Relaxed surfaces of Zn11I2O18 (P-3)

Miller indices refer to the conventional cell with roughly a = 5.3 Å, c = 14.4 Å. A slab's termination, or an adsorbate's site, needn't be the most stable one. Unless it was free, the lattice is the bulk crystal's, which may come from another functional.

A (0001) slab (4 I, 36 O and 22 Zn atoms), relaxed in r2SCAN:
62
Lattice="5.2758 0 0 0 9.1379 0 0 0 28.9036" pbc="T T F"
O 1.773 2.809 8.239
O 4.403 4.836 8.193
O 1.469 6.139 8.231
O 4.451 7.531 8.249
O 1.881 0.146 8.313
O 4.189 1.581 8.261
Zn 5.229 3.205 8.75
Zn 2.599 7.518 8.938
Zn 5.268 0.037 8.977
I 5.219 6.095 9.205
I 2.61 1.589 9.271
O 3.501 0.19 10.331
O 3.659 6.319 10.349
O 0.803 7.526 10.324
O 1.019 1.449 10.379
O 3.419 2.894 10.369
O 0.569 4.689 10.357
Zn 0.806 1.423 12.245
Zn 3.445 3.151 12.218
Zn 0.987 4.583 12.171
Zn 3.47 5.981 12.173
Zn 0.814 7.701 12.188
Zn 3.619 9.125 12.195
O 1.666 2.966 13.145
O 4.5 4.565 13.141
O 1.711 6.194 13.127
O 4.327 7.52 13.147
O 1.876 9.112 13.145
O 4.329 1.629 13.157
Zn 5.269 3.07 14.448
Zn 2.645 1.498 14.455
Zn 5.272 6.106 14.451
Zn 2.642 7.601 14.452
O 3.585 2.94 15.747
O 3.413 0.004 15.762
O 0.972 1.603 15.759
O 0.762 4.595 15.759
O 3.586 6.187 15.756
O 0.927 7.513 15.777
Zn 4.469 1.418 16.686
Zn 1.832 3.146 16.658
Zn 4.295 4.582 16.709
Zn 1.824 6.006 16.715
Zn 4.444 7.726 16.731
Zn 1.651 9.124 16.733
O 4.495 1.675 18.534
O 1.618 3.12 18.524
O 2.069 9.017 18.546
O 4.413 4.379 18.572
O 1.835 6.181 18.58
O 4.254 7.388 18.554
I 0.027 2.979 19.633
I 2.695 7.612 19.698
Zn 2.646 4.532 19.927
Zn 0.039 6.189 19.966
Zn 2.684 1.364 20.153
O 3.725 2.988 20.642
O 0.757 4.423 20.591
O 0.865 1.76 20.665
O 3.462 6.176 20.655
O 1.169 7.568 20.672
O 3.51 8.871 20.711

A (0001) slab (2 I, 18 O and 11 Zn atoms), relaxed in r2SCAN with the first 11 atoms held:
31
Lattice="5.2758 0 0 -2.6379 4.5689 0 0 0 27.7644" pbc="T T F"
Zn 3.639 0.01 12.2
Zn 0.827 1.412 12.2
Zn 3.447 3.147 12.2
O -0.923 1.625 13.146
O 1.692 2.957 13.146
O -0.769 4.556 13.146
Zn 0 3.046 14.448
Zn 2.638 1.523 14.456
O 3.407 0.013 15.757
O 0.946 1.612 15.757
O 3.561 2.944 15.757
O 1.849 0.127 8.17
O 4.242 1.538 8.17
O 1.823 2.904 8.17
Zn 0 0 8.993
Zn 0 3.046 9.079
I 2.638 1.523 9.159
O 3.528 0.016 10.301
O 0.887 1.506 10.301
O 3.498 3.048 10.301
Zn -0.812 1.426 16.732
Zn 1.809 3.153 16.732
Zn -0.997 4.559 16.732
O -0.903 1.754 18.551
O 1.571 2.91 18.551
O -0.668 4.474 18.551
I 0 3.046 19.698
Zn 2.638 1.523 19.896
O 0.859 1.759 20.681
O -1.543 2.946 20.681
O 0.685 4.433 20.681
